Relaxed structures: C2/c VS4(11-1) on R-3m RbTbS2(10-14)

1 cell of VS4(11-1) on 2 of RbTbS2(10-14), with [1-10] along [1-210]; the film is strained by +1.3% and −2.9% in the plane and +1.7% along its normal. The learned potential PET-MAD placed the film on the substrate, for up to three pairs of terminations. DFT then relaxed up to 6 Å on each side of the interface, with the rest of the substrate held and the rest of the film rigid, and the same atoms of each slab alone.

The interface (14 Rb, 92 S, 14 Tb and 16 V atoms), relaxed in r2SCAN+rVV10:
136
Lattice="8.1239 0 0 0 8.9391 0 0 0 56" pbc="T T F"
Rb 0.005 6.745 7.139
Rb 4.067 6.745 7.139
S 2.033 0.492 7.179
S 6.095 0.492 7.179
Tb -0.001 2.213 7.612
Tb 4.061 2.213 7.612
S 2.032 4.123 7.603
S 6.094 4.123 7.603
S 0 2.313 10.249
S 4.062 2.313 10.249
Tb 2.03 4.22 10.36
Tb 6.092 4.22 10.36
Rb 2.033 8.614 10.354
Rb 6.095 8.614 10.354
S 0 6.056 10.575
S 4.061 6.056 10.575
S 2.031 4.152 13.139
S 6.093 4.152 13.139
Rb 0 1.556 13.362
Rb 4.062 1.556 13.362
Tb 0 6.026 13.362
Tb 4.062 6.026 13.362
S 2.031 7.899 13.585
S 6.093 7.899 13.585
S 0 5.998 16.134
S 4.062 5.998 16.134
Rb 2.031 3.402 16.357
Rb 6.093 3.402 16.357
Tb 2.031 7.872 16.357
Tb 6.093 7.872 16.357
S 0 0.806 16.579
S 4.062 0.806 16.579
S 2.031 7.844 19.129
S 6.093 7.844 19.129
Tb 0 0.778 19.351
Tb 4.062 0.778 19.351
Rb 0 5.248 19.351
Rb 4.062 5.248 19.351
S 2.031 2.652 19.574
S 6.093 2.652 19.574
S 0.004 0.748 22.12
S 4.063 0.744 22.151
Tb 6.085 2.6 22.338
Tb 2.045 2.595 22.36
Rb 2.053 7.127 22.399
Rb 6.078 7.125 22.384
S 0.011 4.518 22.49
S 4.059 4.5 22.521
S 2.012 2.647 25.126
S 6.119 2.653 25.056
Tb 8.116 4.553 25.127
Tb 4.088 4.524 25.22
Rb 0.001 0.074 25.352
S 6.106 6.294 25.604
Rb 4.034 0.052 25.67
S 2.045 6.268 25.654
S 4.063 3.42 28.072
S 6.642 1.435 28.236
S 0.095 7.654 28.255
S 3.168 6.524 28.649
S 5.189 0.131 28.817
S 1.284 0.054 29.212
S 5.498 4.349 29.175
S 0.866 4.353 29.281
V 3.114 4.558 29.972
V 1.246 6.579 30.023
V 7.173 0.066 30.09
V 5.331 2.126 30.072
S 3.504 6.783 30.672
S 3.074 2.144 30.817
S 6.967 6.748 30.908
S 1.143 4.595 31.285
S 7.327 2.06 31.365
S 5.864 0.774 31.942
S 4.174 3.482 31.858
S 0.296 7.739 31.902
S 2.362 0.148 33.873
S 6.584 4.433 33.86
S 4.879 7.202 33.867
S 1.482 3.302 34.427
S 3.454 5.859 34.408
S 3.768 1.173 34.891
S 7.676 5.817 34.86
S 7.242 1.12 35.026
V 1.372 1.322 35.717
V 7.626 3.393 35.717
V 5.436 5.792 35.709
V 3.565 7.867 35.723
S 1.758 3.588 36.417
S 5.235 3.547 36.542
S 1.331 7.841 36.573
S 7.518 1.419 37.014
S 5.549 7.798 37.017
S 2.425 0.283 37.578
S 6.643 4.57 37.562
S 4.123 6.459 37.565
S 4.803 1.195 39.578
S 3.099 3.963 39.585
S 0.581 5.849 39.59
S 7.825 0.063 40.145
S 1.673 2.62 40.126
S 5.895 2.579 40.578
S 1.988 6.874 40.608
S 5.461 6.821 40.744
V 5.846 0.154 41.434
V 3.655 2.553 41.427
V 1.784 4.628 41.441
V 7.716 7.022 41.434
S 8.101 0.35 42.134
S 3.454 0.309 42.26
S 7.674 4.602 42.291
S 3.768 4.56 42.735
S 5.738 7.12 42.732
S 4.862 1.331 43.28
S 2.343 3.22 43.282
S 0.644 5.984 43.296
S 1.437 0.69 45.195
S 7.056 2.623 45.204
S 3.113 6.923 45.17
S 6.174 5.757 45.75
S 8.092 8.341 45.755
S 0.357 3.621 46.24
S 4.239 8.247 46.208
S 3.822 3.558 46.303
V 6.063 3.779 47.045
V 4.166 5.824 47.012
V 1.984 8.238 47.037
V 0.131 1.377 47.059
S 6.418 6.04 47.745
S 1.762 5.996 47.841
S 6.014 1.368 47.89
S 2.131 1.279 48.336
S 4.058 3.845 48.298
S 7.123 2.72 48.915
S 3.209 6.962 48.879
S 0.685 8.92 48.911

The strained slab of C2/c VS4(11-1) alone (64 S and 16 V atoms), relaxed in r2SCAN+rVV10:
80
Lattice="8.1239 0 0 0 8.9391 0 0 0 34.56" pbc="T T F"
S 6.642 1.518 6.931
S 0.183 7.716 6.921
S 4.098 3.44 6.951
S 5.193 0.21 7.478
S 3.235 6.566 7.5
S 1.298 0.108 7.954
S 5.525 4.43 7.981
S 0.884 4.394 8.095
V 7.175 0.117 8.773
V 5.326 2.178 8.792
V 3.13 4.599 8.808
V 1.248 6.642 8.785
S 3.499 6.849 9.495
S 3.069 2.178 9.616
S 6.968 6.805 9.595
S 7.322 2.087 10.078
S 1.141 4.669 10.092
S 5.867 0.787 10.637
S 0.263 7.802 10.631
S 4.196 3.494 10.654
S 2.448 0.152 12.575
S 6.669 4.438 12.562
S 4.965 7.206 12.57
S 1.568 3.306 13.129
S 3.54 5.863 13.11
S 3.854 1.177 13.593
S 7.762 5.821 13.563
S 7.327 1.124 13.728
V 1.458 1.326 14.419
V 7.712 3.397 14.419
V 5.522 5.796 14.412
V 3.65 7.871 14.425
S 1.843 3.592 15.119
S 5.321 3.551 15.245
S 1.416 7.845 15.275
S 7.604 1.423 15.717
S 5.634 7.803 15.72
S 2.51 0.287 16.28
S 6.728 4.574 16.265
S 4.209 6.463 16.267
S 4.889 1.199 18.28
S 3.184 3.968 18.288
S 0.667 5.853 18.293
S 7.911 0.068 18.847
S 1.759 2.624 18.828
S 5.981 2.583 19.28
S 2.073 6.878 19.311
S 5.547 6.825 19.446
V 5.932 0.159 20.136
V 3.741 2.558 20.129
V 1.87 4.632 20.143
V 7.801 7.027 20.137
S 0.063 0.354 20.837
S 3.54 0.313 20.962
S 7.76 4.607 20.993
S 3.854 4.564 21.437
S 5.823 7.124 21.434
S 4.948 1.336 21.982
S 2.428 3.224 21.985
S 0.73 5.988 21.998
S 1.523 0.695 23.897
S 7.142 2.627 23.907
S 3.199 6.927 23.873
S 6.26 5.761 24.452
S 0.054 8.345 24.457
S 0.443 3.625 24.942
S 4.324 8.252 24.91
S 3.908 3.562 25.005
V 6.149 3.783 25.747
V 4.251 5.828 25.715
V 2.07 8.243 25.739
V 0.217 1.381 25.761
S 6.503 6.044 26.447
S 1.848 6 26.544
S 6.099 1.372 26.592
S 2.217 1.284 27.038
S 4.143 3.849 27
S 7.208 2.724 27.617
S 3.295 6.966 27.582
S 0.771 8.925 27.613
